Relaxed point defects in Ca6HfO8 (Fm-3m)

Each is one defect in a periodic cell, named by the atoms that it adds and removes. Nearby atoms may have rearranged, and its site needn't be the most stable one. Unless it was free, the lattice is the bulk crystal's, which may come from another functional.

Na in place of one Ca atom (Ca23Hf4NaO32, charge +1), loosely relaxed in r2SCAN:
60
Lattice="0 9.5289 0 -9.5289 0 0 0 0 9.5289" pbc="T T T"
O -4.765 2.646 0.009
O -0.001 7.365 0.018
Ca -7.101 2.34 0.055
Ca -2.43 2.34 0.056
O -0.003 1.741 0.638
O -9.528 0.647 1.732
O -4.765 4.8 2.08
Ca -7.102 0.061 2.335
Ca -2.43 0.061 2.337
O -7.059 2.404 2.398
Ca -4.766 2.445 2.438
O -2.473 2.403 2.399
Ca -7.156 4.74 2.378
Ca -2.375 4.739 2.376
Ca 0 7.042 2.38
Ca -4.765 7.144 2.368
O -7.18 7.196 2.359
O -2.349 7.195 2.36
O -4.766 0.014 2.642
Na 0 2.621 2.612
O 0 4.856 2.691
O -6.86 -0.001 4.715
Hf -4.764 0.002 4.738
O -2.667 0 4.716
Ca -7.156 2.381 4.735
Ca -2.375 2.382 4.736
Ca -7.136 7.141 4.741
Ca -2.396 7.141 4.741
O -4.766 7.439 4.737
O -4.765 2.086 4.794
O -0.002 2.697 4.849
O -7.441 4.763 4.759
O -2.089 4.763 4.758
Hf -0.001 4.767 4.762
O -0.001 6.874 4.753
O -4.766 9.51 6.827
O -0.001 4.755 6.871
Ca -0.002 2.383 7.035
Ca -4.766 2.373 7.139
Ca -7.135 4.744 7.138
Ca -2.395 4.742 7.137
O -7.156 7.137 7.135
Ca -4.765 7.113 7.108
O -2.373 7.137 7.134
Ca 0 7.072 7.071
Ca -7.108 9.52 7.101
Ca -2.424 9.519 7.101
O -7.182 2.363 7.19
O -2.351 2.361 7.192
O -0.002 0.019 7.361
O -4.765 4.742 7.436
Hf -0.002 9.321 9.317
O -6.86 4.72 9.525
Hf -4.763 4.742 9.527
O -2.667 4.721 9.524
O -4.765 6.832 9.505
Ca -7.108 7.105 9.517
Ca -2.423 7.105 9.517
O -7.475 9.464 9.459
O -2.058 9.463 9.461

Na in place of one Ca atom (Ca47Hf8NaO64, charge -1), loosely relaxed in r2SCAN:
120
Lattice="-9.5289 0 9.5289 0 9.5289 9.5289 -9.5289 9.5289 0" pbc="T T T"
Hf -0.001 0.01 0.012
Hf -4.753 4.759 0.006
O -4.763 4.769 2.091
O -9.529 9.45 2.071
Ca -4.759 2.382 2.382
O -2.447 2.382 2.382
Ca -7.141 4.763 2.38
O -7.144 7.139 2.384
Ca -4.764 7.147 2.382
Ca -11.864 9.559 2.391
Ca -7.193 9.559 2.391
Na -9.529 11.91 2.384
Ca -11.864 11.902 4.735
Ca -7.193 11.902 4.735
Hf -4.753 0.006 4.759
O -4.763 2.091 4.769
Ca -7.141 2.38 4.763
O -7.437 4.762 4.763
O -2.095 4.764 4.764
Hf 0.001 4.753 4.753
O -9.529 6.847 4.763
Ca -11.909 7.149 4.76
Ca -7.148 7.149 4.76
Ca -2.38 7.14 4.763
O -4.767 7.438 4.767
O -12.191 9.523 4.77
O -6.866 9.523 4.77
Hf -4.775 9.534 4.759
O -9.528 12.222 4.843
O -9.529 4.763 6.847
O -14.29 9.527 6.855
O -4.767 9.527 6.855
O -9.529 14.311 6.871
O -7.144 2.384 7.139
Ca -4.764 2.382 7.147
Ca -11.909 4.76 7.149
Ca -7.148 4.76 7.149
Ca -2.38 4.763 7.14
Ca -14.288 7.147 7.147
O -11.905 7.147 7.147
Ca -9.528 7.147 7.147
O -7.152 7.147 7.147
Ca -4.769 7.147 7.147
O -2.395 7.146 7.147
Ca 0 7.147 7.147
Ca -11.909 9.533 7.144
Ca -7.148 9.533 7.144
Ca -4.764 11.911 7.147
Ca -16.678 9.531 7.154
Ca -2.38 9.531 7.154
O -11.913 11.91 7.154
Ca -9.529 11.932 7.161
O -7.144 11.91 7.154
O -4.767 4.767 7.438
O -9.529 9.53 7.446
O -9.529 2.07 9.45
O -12.191 4.77 9.523
O -6.867 4.771 9.523
Hf -4.775 4.759 9.535
O -14.29 6.855 9.527
O -4.768 6.855 9.527
Ca -11.909 7.144 9.533
Ca -7.149 7.145 9.533
Ca -16.678 7.154 9.531
Ca -2.38 7.154 9.531
O -9.529 7.446 9.53
O -16.964 9.53 9.53
O -11.62 9.531 9.531
Hf -9.529 9.536 9.536
O -7.437 9.531 9.531
O -2.096 9.529 9.529
O -9.529 11.626 9.538
Ca -11.916 11.914 9.53
Ca -7.141 11.914 9.53
O -14.294 12.202 9.524
O -4.762 12.202 9.524
O -12.209 14.294 9.528
O -6.848 14.295 9.528
O -9.529 16.951 9.512
Ca -11.864 2.391 9.559
Ca -7.194 2.392 9.559
O -9.529 9.538 11.626
O -14.295 14.298 11.62
Ca -11.864 4.734 11.902
Ca -7.194 4.734 11.902
Ca -4.764 7.147 11.911
O -11.913 7.154 11.91
Ca -9.529 7.161 11.932
O -7.144 7.154 11.91
Ca -11.916 9.53 11.914
Ca -7.141 9.53 11.914
O -16.61 11.911 11.912
Ca -14.298 11.911 11.911
O -11.906 11.911 11.911
Ca -9.528 11.911 11.911
O -7.15 11.911 11.911
Ca -11.916 14.292 11.908
O -11.913 16.668 11.913
Ca -9.529 16.661 11.89
O -9.528 4.843 12.222
O -14.294 9.524 12.203
O -4.763 9.524 12.203
O -9.529 14.285 12.196
O -9.529 6.871 14.311
O -12.209 9.528 14.294
O -6.848 9.528 14.294
O -14.295 11.62 14.298
Ca -11.916 11.908 14.292
O -9.529 12.196 14.284
O -16.962 14.293 14.293
O -11.62 14.292 14.292
Hf -9.528 14.286 14.286
Ca -16.678 16.669 14.292
O -14.29 16.967 14.296
O -11.913 11.913 16.668
Ca -9.529 11.89 16.661
Ca -16.678 14.291 16.669
O -16.663 16.676 16.676
O -9.529 9.511 16.952
O -14.29 14.296 16.968
